Relaxed surfaces of Sc15In4GaRu20 (I4/m)

Miller indices refer to the conventional cell with roughly a = 14.2 Å, c = 6.4 Å. A slab's termination, or an adsorbate's site, needn't be the most stable one. Unless it was free, the lattice is the bulk crystal's, which may come from another functional.

A (110) slab (2 Ga, 8 In, 40 Ru and 30 Sc atoms), relaxed in r2SCAN with the first 40 atoms held:
80
Lattice="6.3751 0 0 3.1876 10.0605 0 0 0 34.0707" pbc="T T F"
Sc 6.375 0.984 12.41
Sc 3.188 1.014 12.493
Ru 4.782 6.051 12.466
Ru 7.968 6.051 12.466
Ru 1.595 3.011 13.465
Ru 4.781 3.011 13.465
In 3.188 8.057 13.464
Sc 6.375 8.056 13.5
Ru 1.594 0 14.485
Ru 4.781 0 14.485
Sc 3.188 5.03 14.485
Sc 6.375 5.03 14.485
In 3.188 2.004 15.507
Sc 6.375 2.005 15.47
Ru 4.781 7.049 15.506
Ru 7.97 7.049 15.506
Ru 1.593 4.01 16.504
Ru 4.782 4.01 16.504
Sc 3.188 9.046 16.478
Sc 6.375 9.076 16.56
Sc 3.188 6.015 17.511
In 6.375 6.052 17.512
Ru 1.594 0.978 17.565
Ru 4.781 0.978 17.565
Sc 3.188 2.955 18.531
Sc 6.375 3.038 18.501
Ru 4.782 8.111 18.537
Ru 7.968 8.111 18.537
Sc 0 0 19.515
Ga 3.188 0 19.515
Ru 1.594 5.03 19.515
Ru 4.781 5.03 19.515
Ru 1.594 1.95 20.494
Ru 4.781 1.95 20.494
Sc 3.188 7.023 20.53
Sc 6.375 7.105 20.5
In 3.188 4.009 21.519
Sc 6.375 4.045 21.52
Ru 4.782 9.082 21.465
Ru 7.968 9.082 21.465
In 3.188 6.101 7.4
Sc 6.375 6.432 7.539
Ru 1.248 0.56 7.692
Ru 5.128 0.56 7.692
Sc 3.188 2.956 8.37
Ru 4.52 8.258 8.44
Ru 8.23 8.258 8.44
Sc 6.375 3.003 8.475
Ru 4.801 5.042 9.291
Ru 7.95 5.042 9.291
Sc 6.375 10.018 9.479
Ga 6.375 0.042 9.796
Ru 1.616 2.001 10.315
Ru 4.759 2.001 10.315
Sc 6.375 7.003 10.498
Sc 3.188 7.055 10.511
Sc 3.188 4.029 11.417
In 6.375 4.014 11.419
Ru 4.819 9.045 11.434
Ru 7.931 9.045 11.434
Sc 3.188 0.981 22.507
Ru 4.819 6.097 22.473
Ru 7.931 6.097 22.473
Sc 6.375 1.042 22.592
Sc 3.188 8.114 23.502
Ru 1.585 2.999 23.591
Ru 4.79 2.999 23.591
In 6.375 8.086 23.565
Sc 3.188 5.004 24.204
Sc 6.375 5.089 24.529
Ru 1.592 0.03 24.737
Ru 4.783 0.03 24.737
Sc 3.188 2.103 25.598
Ru 4.517 6.93 25.582
Ru 8.234 6.93 25.582
In 6.375 2.238 25.762
Ru 1.941 4.55 26.397
Ru 4.434 4.55 26.397
Sc 6.375 8.664 26.386
Sc 3.188 9.185 26.503

A (110) slab (2 Ga, 8 In, 40 Ru and 30 Sc atoms), relaxed in r2SCAN with the first 40 atoms held:
80
Lattice="6.3751 0 0 3.1876 10.0605 0 0 0 34.0426" pbc="T T F"
Ru 1.594 0 12.48
Ru 4.781 0 12.48
Sc 3.188 5.03 12.48
Sc 6.375 5.03 12.48
Sc 3.188 2.005 13.465
In 6.375 2.004 13.502
Ru 4.782 7.049 13.501
Ru 7.968 7.049 13.501
Ru 1.595 4.01 14.499
Ru 4.781 4.01 14.499
Sc 6.375 9.046 14.473
Sc 3.188 9.076 14.555
Sc 6.375 6.015 15.506
In 3.188 6.052 15.507
Ru 1.593 0.978 15.561
Ru 4.782 0.978 15.561
Sc 3.188 3.038 16.496
Sc 6.375 2.955 16.526
Ru 4.781 8.111 16.532
Ru 7.97 8.111 16.532
Ga 0 0 17.511
Sc 3.188 0 17.511
Ru 1.594 5.03 17.511
Ru 4.781 5.03 17.511
Ru 1.593 1.95 18.489
Ru 4.782 1.95 18.489
Sc 6.375 7.023 18.525
Sc 3.188 7.105 18.495
Sc 3.188 4.045 19.515
In 6.375 4.009 19.514
Ru 4.781 9.082 19.461
Ru 7.97 9.082 19.461
Sc 3.188 1.014 20.548
Sc 6.375 0.984 20.466
Ru 4.782 6.051 20.522
Ru 7.968 6.051 20.522
Ru 1.595 3.011 21.52
Ru 4.781 3.011 21.52
In 3.188 8.057 21.519
Sc 6.375 8.056 21.556
Sc 6.375 0.108 7.415
Ru 5.162 4.552 7.576
Ru 7.588 4.552 7.576
Ga 3.188 0.327 7.778
Ru 1.416 2.113 8.365
Ru 4.959 2.113 8.365
Sc 3.188 6.872 8.434
Sc 6.375 7.103 8.397
Ru 4.757 9.077 9.246
Ru 7.993 9.077 9.246
In 3.188 3.973 9.469
Sc 6.375 4.034 9.722
Ru 4.777 6.071 10.351
Ru 7.973 6.071 10.351
Sc 3.188 1.004 10.453
Sc 6.375 0.969 10.495
In 6.375 8.056 11.409
Ru 1.622 2.982 11.505
Ru 4.753 2.982 11.505
Sc 3.188 8.043 11.461
Ru 1.627 0.043 22.483
Ru 4.748 0.043 22.483
Sc 3.188 5.024 22.59
Sc 6.375 5.053 22.58
Sc 6.375 2.072 23.501
In 3.188 2.043 23.592
Ru 4.791 7.023 23.624
Ru 7.959 7.023 23.624
Sc 3.188 9.021 24.216
Sc 6.375 9.118 24.551
Ru 1.59 4.053 24.771
Ru 4.786 4.053 24.771
Ru 1.322 0.897 25.596
Ru 5.054 0.897 25.596
Sc 3.188 6.13 25.646
In 6.375 6.259 25.785
Sc 3.188 2.624 26.41
Ru 4.427 8.579 26.416
Ru 8.323 8.579 26.416
Sc 6.375 3.15 26.529

A (121) slab (3 Ga, 12 In, 60 Ru and 45 Sc atoms), relaxed in r2SCAN with the first 40 atoms held:
120
Lattice="10.5534 0 0 2.8883 13.5764 0 0 0 26.241" pbc="T T F"
Sc 3.833 0.667 11.989
Ru 9.109 0.667 11.989
Sc 0.948 2.01 12.004
Ru 6.239 2.035 11.978
Ru 3.341 3.39 11.987
Sc 8.624 3.37 12.004
Sc 5.734 4.75 11.989
Ru 11.005 4.792 11.954
Sc 2.817 6.127 11.988
Ru 8.213 6.106 11.957
Ru 5.277 7.455 11.989
Ga 10.553 7.455 11.989
Ru 2.34 8.805 12.021
Sc 7.736 8.784 11.989
Ru 10.102 10.118 12.024
Sc 4.819 10.161 11.989
Ru 7.213 11.521 11.99
Sc 12.483 11.541 11.974
Ru 4.315 12.876 11.999
Sc 9.605 12.9 11.973
In 7.68 1.337 14.249
Sc 4.795 2.707 14.24
Ru 10.072 2.707 14.24
In 1.91 4.078 14.232
Ru 7.201 4.074 14.229
Ru 4.304 5.431 14.24
Sc 9.615 5.465 14.193
In 6.732 6.783 14.231
Ru 11.967 6.831 14.204
Sc 3.859 8.128 14.242
Ru 9.176 8.145 14.207
Ru 6.239 9.496 14.24
Sc 11.516 9.496 14.24
Sc 8.62 10.863 14.239
In 5.747 12.208 14.249
Ru 8.175 13.56 14.241
Ru 2.39 1.341 14.252
Ru 3.303 10.846 14.273
Ru 11.065 12.16 14.276
Sc 13.417 13.526 14.287
Sc 3.904 0.972 7.443
Sc 0.769 1.971 7.514
Ru 3.144 3.562 7.519
Sc 5.812 4.547 7.518
Sc 2.991 6.233 7.501
Sc 10.468 7.23 7.457
Ru 5.572 7.342 7.511
Sc 7.762 8.972 7.502
Sc 4.688 9.889 7.464
Sc 12.583 11.752 7.46
Sc 9.489 12.705 7.465
Ru 8.838 0.817 7.558
Ru 6.522 1.913 7.565
Ga 8.693 3.521 7.633
Ru 11.045 4.676 7.552
Ru 8.098 6.073 7.555
Ru 2.094 8.922 7.598
Ru 10.385 10.046 7.582
Ru 6.855 11.672 7.559
Ru 4.627 12.765 7.575
Ru 2.375 1.356 9.644
Ru 3.36 10.834 9.648
Ru 11.036 12.197 9.637
Ru 8.141 13.571 9.62
In 4.787 2.708 9.732
Ru 10.054 2.706 9.719
Ru 7.205 4.053 9.722
Ru 4.323 5.422 9.684
Ru 11.95 6.76 9.705
In 3.832 8.122 9.749
Ru 9.132 8.09 9.702
Ru 6.25 9.484 9.665
In 8.645 10.841 9.744
In 13.429 13.563 9.733
Sc 7.665 1.338 9.8
Sc 1.926 4.058 9.763
Sc 9.59 5.411 9.781
Sc 6.709 6.782 9.769
Sc 5.756 12.205 9.82
Sc 11.488 9.438 9.86
Ga 12.4 11.356 16.253
Sc 3.82 0.592 16.372
Sc 0.998 2.136 16.426
Sc 8.588 3.346 16.367
Sc 2.845 6.055 16.375
Sc 7.663 8.762 16.378
Sc 4.808 10.192 16.438
Sc 9.613 12.893 16.443
Sc 5.752 4.764 16.474
Sc 10.556 7.469 16.502
Ru 6.195 2.007 16.56
Ru 3.37 3.38 16.564
Ru 11.007 4.764 16.552
Ru 8.164 6.075 16.555
Ru 5.248 7.466 16.572
Ru 2.398 8.828 16.572
Ru 10.097 10.175 16.568
Ru 7.226 11.49 16.563
Ru 9.252 0.518 16.831
Ru 4.11 12.911 16.836
Ru 3.159 11.262 18.428
Ru 11.51 12.325 18.426
Ru 2.649 1.3 18.521
Ru 9.863 2.877 18.536
Ru 5.066 0.243 18.65
Ru 7.462 4.094 18.628
Ru 4.104 5.715 18.621
Ru 1.768 6.839 18.638
Ru 8.983 8.426 18.639
Ru 6.633 9.516 18.632
Sc 7.506 1.437 18.824
Sc 1.88 4.026 18.761
Sc 6.686 6.746 18.761
Sc 11.498 9.416 18.796
Sc 5.923 12.096 18.837
In 9.749 5.755 18.932
In 4.025 8.568 18.925
In 8.913 11.239 18.945
In 4.898 3.075 18.953
Sc 0.252 0.55 19.197

A (310) slab (3 Ga, 12 In, 60 Ru and 45 Sc atoms), relaxed in r2SCAN with the first 40 atoms held:
120
Lattice="6.3751 0 0 3.1876 22.496 0 0 0 26.2334" pbc="T T F"
In 6.375 8.999 11.949
Sc 0 0 11.967
Ga 3.188 0 11.967
Ru 1.594 2.182 11.97
Ru 4.781 2.182 11.97
In 3.188 4.482 11.966
Sc 6.375 4.515 11.951
Ru 1.595 6.759 11.954
Ru 4.781 6.759 11.954
Sc 3.188 9.014 11.982
Ru 1.594 11.248 11.967
Ru 4.781 11.248 11.967
In 3.188 13.497 11.984
Sc 6.375 13.482 11.951
Ru 4.782 15.737 11.979
Ru 7.968 15.737 11.979
Sc 3.188 17.981 11.983
In 6.375 18.014 11.967
Ru 4.782 20.314 11.964
Ru 7.968 20.314 11.964
Ru 4.782 22.493 14.148
Ru 7.968 22.493 14.148
Sc 3.188 2.202 14.17
Sc 6.375 2.266 14.23
Ru 1.593 4.487 14.206
Ru 4.782 4.487 14.206
Sc 3.188 6.749 14.216
Sc 6.375 6.749 14.216
Ru 1.593 9.011 14.226
Ru 4.782 9.011 14.226
Sc 6.375 11.232 14.203
Sc 6.375 15.761 14.2
Ru 4.781 17.997 14.216
Ru 7.969 17.997 14.216
Sc 3.188 20.233 14.233
Sc 6.375 20.293 14.169
Sc 3.188 11.296 14.263
Ru 4.781 13.501 14.284
Ru 7.97 13.501 14.284
Sc 3.188 15.701 14.264
In 3.188 0.333 7.31
In 6.375 4.851 7.289
Sc 3.188 9.345 7.311
In 6.375 13.763 7.324
In 3.188 18.33 7.308
Sc 3.188 4.327 7.46
Sc 3.188 13.455 7.471
Sc 6.375 17.958 7.485
Sc 3.188 22.442 7.474
Ru 1.355 2.374 7.564
Ru 5.02 2.374 7.564
Ru 1.932 6.917 7.556
Ru 4.443 6.917 7.556
Ga 6.375 8.945 7.611
Ru 5.005 11.253 7.579
Ru 7.745 11.253 7.579
Ru 4.539 15.862 7.579
Ru 8.211 15.862 7.579
Ru 5.037 20.392 7.593
Ru 7.713 20.392 7.593
Ru 1.65 8.996 9.634
Ru 4.725 8.996 9.634
Ru 1.59 4.471 9.655
Ru 4.785 4.471 9.655
Sc 6.375 6.807 9.684
Sc 3.188 11.279 9.748
Ru 4.792 13.464 9.651
Ru 7.958 13.464 9.651
Sc 6.375 15.74 9.727
Ru 4.772 17.97 9.666
Ru 7.978 17.97 9.666
Sc 3.188 20.232 9.718
Ru 4.796 22.473 9.728
Ru 7.954 22.473 9.728
Sc 3.188 2.193 9.788
Sc 6.375 2.23 9.789
Sc 3.188 6.7 9.835
Sc 6.375 11.183 9.776
Sc 3.188 15.688 9.809
Sc 6.375 20.246 9.844
Ga 3.188 13.493 16.212
Sc 3.188 4.485 16.37
Sc 6.375 9.026 16.382
Sc 6.375 13.5 16.388
Sc 6.375 17.986 16.359
Sc 3.188 22.489 16.383
In 6.375 22.484 16.434
In 6.375 4.505 16.457
In 3.188 9.031 16.47
In 3.188 17.965 16.462
Ru 4.78 20.235 16.546
Ru 7.97 20.235 16.546
Ru 1.594 2.238 16.552
Ru 4.781 2.238 16.552
Ru 1.599 6.763 16.571
Ru 4.776 6.763 16.571
Ru 1.628 11.33 16.666
Ru 4.747 11.33 16.666
Ru 4.745 15.667 16.675
Ru 8.005 15.667 16.675
Ru 1.979 13.507 18.408
Ru 4.396 13.507 18.408
Ru 1.94 4.5 18.633
Ru 4.435 4.5 18.633
Ru 5.12 9.06 18.629
Ru 7.63 9.06 18.629
Ru 5.12 17.936 18.613
Ru 7.631 17.936 18.613
Ru 4.449 22.48 18.64
Ru 8.302 22.48 18.64
Sc 3.188 1.955 18.744
Sc 6.375 2.517 18.749
Sc 6.375 6.478 18.748
Sc 3.188 19.952 18.739
Sc 6.375 20.514 18.736
Sc 3.188 7.044 18.752
Sc 6.375 11.545 18.843
Sc 3.188 10.912 18.907
Sc 6.375 15.458 18.851
Sc 3.188 16.107 18.925

A (100) slab (2 Ga, 8 In, 40 Ru and 30 Sc atoms), relaxed in r2SCAN with the first 32 atoms held:
80
Lattice="6.3751 0 0 0 14.2277 0 0 0 28.4913" pbc="T T F"
Sc 0 0 11.778
Ga 3.188 0 11.778
Sc 0 7.114 11.778
Sc 3.188 7.114 11.778
Ru 1.593 4.965 12.484
Ru 4.782 4.965 12.484
Ru 1.594 12.157 12.465
Ru 4.781 12.157 12.465
Sc 3.188 2.786 13.172
Sc 0 2.865 13.209
Sc 0 9.95 13.221
In 3.188 9.976 13.196
Ru 1.594 0.687 13.849
Ru 4.781 0.687 13.849
Ru 1.595 7.82 13.927
Ru 4.781 7.82 13.927
In 0 5.696 14.641
Sc 3.188 5.671 14.614
Sc 0 12.797 14.644
Sc 3.188 12.834 14.564
Ru 1.594 3.557 15.335
Ru 4.781 3.557 15.335
Ru 1.594 10.671 15.335
Ru 4.781 10.671 15.335
In 3.188 1.418 16.03
Sc 3.188 8.545 16.027
Sc 0 1.443 16.057
Sc 0 8.508 16.107
Ru 1.593 13.522 16.743
Ru 4.782 13.522 16.743
Ru 1.593 6.427 16.821
Ru 4.782 6.427 16.821
In 3.188 12.802 7.544
Sc 0 5.645 7.605
Sc 0 12.591 7.639
Sc 3.188 5.358 7.688
Ru 1.449 3.597 8.248
Ru 4.927 3.597 8.248
Ru 1.594 10.752 8.304
Ru 4.781 10.752 8.304
In 0 8.551 8.81
Sc 3.188 8.601 8.927
Sc 0 1.409 9.001
Sc 3.188 1.44 9.004
Ru 1.582 6.406 9.546
Ru 4.794 6.406 9.546
Ru 1.597 13.554 9.636
Ru 4.778 13.554 9.636
In 3.188 4.243 10.383
Sc 0 4.281 10.412
Sc 0 11.34 10.418
Sc 3.188 11.431 10.423
Ru 1.603 9.21 11.035
Ru 4.773 9.21 11.035
Ru 1.601 2.068 11.051
Ru 4.774 2.068 11.051
Sc 0 4.3 17.443
Sc 3.188 4.236 17.474
Sc 3.188 11.368 17.451
In 0 11.378 17.552
Ru 1.576 2.195 18.269
Ru 4.799 2.195 18.269
Ru 1.613 9.225 18.368
Ru 4.762 9.225 18.368
Sc 3.188 0.133 18.61
Ga 0 7.213 18.6
Sc 3.188 7.023 18.897
Sc 0 14.179 18.896
Ru 1.244 5.122 19.731
Ru 5.132 5.122 19.731
Ru 1.901 12.221 19.719
Ru 4.474 12.221 19.719
Sc 3.188 2.88 20.33
Sc 0 10.086 20.271
Sc 3.188 9.75 20.408
In 0 2.582 20.539
Ru 1.242 7.405 20.742
Ru 5.133 7.405 20.742
Ru 1.943 0.286 20.827
Ru 4.432 0.286 20.827

A (101) slab (2 Ga, 8 In, 40 Ru and 30 Sc atoms), relaxed in r2SCAN with the first 28 atoms held:
80
Lattice="10.5534 0 0 0.9628 10.5094 0 0 0 26.5426" pbc="T T F"
Sc 1.926 1.757 11.525
Ru 7.202 1.757 11.525
Ru 2.407 7.012 11.525
Sc 7.684 7.012 11.525
Sc 4.821 0.521 12.11
Ru 10.138 0.551 12.134
Ru 5.278 5.772 12.102
Sc 10.568 5.805 12.115
Sc 2.893 4.577 12.697
Ru 8.175 4.551 12.691
In 8.657 9.82 12.696
Ru 3.339 9.875 12.7
Ru 0.511 3.27 13.261
Sc 5.782 3.323 13.275
Sc 0.987 8.645 13.295
Ru 6.23 8.595 13.268
Ru 3.303 2.084 13.827
Sc 8.699 2.079 13.864
In 3.836 7.375 13.855
Ru 9.127 7.373 13.859
Ga 0.963 0.879 14.434
Ru 6.239 0.879 14.434
Ru 1.444 6.133 14.434
Sc 6.721 6.133 14.434
Ru 4.315 4.894 15.009
In 9.606 4.891 15.014
Sc 4.743 10.188 15.004
Ru 10.139 10.183 15.041
Ru 9.324 0.911 7.382
Sc 2.901 10.349 7.569
Ru 7.52 4.852 7.945
Sc 10.582 3.831 8.016
In 5.727 9.015 8.042
Ru 11.181 9.33 8.187
Ru 8.323 2.695 8.598
Sc 8.681 7.875 8.572
Ru 3.323 8.02 8.645
Ga 2.745 2.54 8.932
Ru 0.437 1.411 9.138
Ru 6.366 6.624 9.109
In 0.977 6.671 9.081
Sc 5.711 1.456 9.176
Ru 3.366 0.225 9.703
Sc 3.838 5.435 9.709
Ru 9.126 5.421 9.663
Sc 8.572 0.138 9.933
Ru 1.413 4.204 10.243
Ru 7.187 9.477 10.28
In 6.656 4.177 10.424
Sc 1.946 9.449 10.447
Ru 4.27 2.959 10.87
Ru 10.054 8.202 10.899
Sc 9.621 3.007 11.006
Sc 4.788 8.216 10.964
Sc 1.897 3.581 15.553
Ru 7.199 3.748 15.644
Sc 7.652 8.93 15.554
Ru 2.443 9.008 15.697
In 4.783 2.454 16.139
Sc 10.584 7.738 16.114
Ru 10.113 2.409 16.298
Ru 5.281 7.672 16.284
Sc 7.657 1.272 16.538
Sc 2.835 6.447 16.672
Ru 8.195 6.494 16.822
Ru 2.389 1.195 16.893
Sc 0.967 10.492 17.335
Ru 5.389 0.004 17.445
Sc 5.686 5.151 17.379
Ru 10.989 5.287 17.442
Ru 3.16 4.007 17.89
Sc 8.645 4.128 17.938
Sc 4.03 9.328 17.879
Ru 9.076 9.485 17.977
Ru 6.522 2.653 18.351
Sc 0.94 2.811 18.496
Ru 9.765 7.162 18.525
In 6.815 8.053 18.566
Ru 8.647 1.32 18.802
Sc 4.127 1.801 18.926

A (130) slab (3 Ga, 12 In, 60 Ru and 45 Sc atoms), relaxed in r2SCAN with the first 44 atoms held:
120
Lattice="6.3751 0 0 3.1876 22.496 0 0 0 28.3976" pbc="T T F"
Sc 3.188 6.749 11.949
Sc 6.375 6.749 11.949
Ru 4.781 17.997 11.949
Ru 7.969 17.997 11.949
In 3.188 9.913 12.389
Sc 6.375 9.895 12.421
Ru 4.782 21.189 12.452
Ru 7.968 21.189 12.452
Sc 3.188 13.056 12.783
Ru 1.594 1.747 12.892
Ru 4.781 1.747 12.892
Sc 6.375 13.046 12.87
Ru 1.593 4.933 13.298
Ru 4.782 4.933 13.298
In 3.188 16.187 13.285
Sc 6.375 16.219 13.302
Sc 3.188 19.325 13.748
Ru 1.595 8.098 13.765
Ru 4.781 8.098 13.765
Sc 6.375 19.413 13.757
Sc 0 0 14.199
Ga 3.188 0 14.199
Ru 1.594 11.248 14.199
Ru 4.781 11.248 14.199
Sc 3.188 3.083 14.64
Sc 6.375 3.171 14.65
Ru 4.782 14.398 14.633
Ru 7.968 14.398 14.633
Sc 3.188 6.277 15.096
In 6.375 6.309 15.113
Ru 4.781 17.563 15.099
Ru 7.97 17.563 15.099
Sc 3.188 9.45 15.527
Ru 4.782 20.749 15.505
Ru 7.968 20.749 15.505
Sc 6.375 9.44 15.615
Ru 1.594 1.307 15.946
Ru 4.781 1.307 15.946
Sc 3.188 12.601 15.976
In 6.375 12.583 16.009
Ru 1.594 4.499 16.448
Ru 4.781 4.499 16.448
Sc 3.188 15.747 16.448
Sc 6.375 15.747 16.448
Sc 3.187 20.175 7.509
Sc 6.375 19.654 7.708
In 6.375 0.814 7.889
Sc 3.188 0.679 7.961
Ru 1.943 12.828 8.043
Ru 4.432 12.829 8.043
Sc 6.375 3.986 8.45
Ru 4.387 15.324 8.411
Ru 8.364 15.324 8.411
Sc 3.188 3.957 8.583
Ru 4.519 18.187 8.731
Ru 8.231 18.188 8.732
In 6.375 7.216 8.784
Sc 3.188 7.261 8.885
Ru 4.794 21.456 9.122
Ru 7.956 21.456 9.122
Sc 6.375 10.473 9.188
Sc 3.187 10.581 9.315
Ru 1.603 2.178 9.604
Ru 4.772 2.178 9.604
Sc 6.375 13.613 9.665
Ru 1.59 5.402 10.04
Ru 4.785 5.401 10.04
Ga 3.188 13.576 10.055
Sc 6.375 16.716 10.077
Sc 3.187 16.582 10.402
Ru 1.598 8.614 10.465
Ru 4.777 8.614 10.465
Sc 3.188 19.765 10.636
In 6.375 19.752 10.616
Ru 4.82 11.75 10.934
Ru 7.93 11.75 10.935
Sc 3.188 0.397 11.132
Sc 6.375 0.416 11.059
In 3.188 3.57 11.507
Sc 6.375 3.577 11.524
Ru 4.85 14.849 11.499
Ru 7.901 14.848 11.499
Sc 3.188 18.881 16.905
In 6.375 18.895 16.918
Ru 1.621 7.589 17.037
Ru 4.754 7.589 17.038
Ru 1.665 10.743 17.312
Ru 4.711 10.743 17.312
Sc 3.188 22.006 17.317
Sc 6.375 22.08 17.26
Sc 6.375 2.7 17.536
In 3.187 2.671 17.793
Ru 4.761 13.96 17.847
Ru 7.989 13.96 17.847
Sc 6.375 5.87 18.302
Ga 6.376 9.087 18.339
Sc 3.188 5.743 18.43
Ru 4.761 17.048 18.42
Ru 7.989 17.048 18.42
Sc 3.187 8.99 18.715
Sc 6.376 12.084 18.799
Ru 4.805 20.303 18.799
Ru 7.946 20.304 18.799
Ru 1.364 1.084 19.165
Ru 5.012 1.084 19.165
Sc 3.188 12.133 19.158
Ru 1.212 3.625 19.56
Ru 5.164 3.624 19.559
Sc 6.375 15.125 19.64
In 3.188 15.148 19.827
Sc 6.375 18.519 19.851
Ru 1.259 7.791 20.047
Ru 5.116 7.791 20.047
Sc 3.187 18.44 19.971
Sc 6.375 21.994 20.322
Ru 5.153 10.293 20.35
Ru 7.597 10.293 20.351
In 3.188 21.636 20.522
Ru 5.108 12.753 20.899
Ru 7.643 12.753 20.899
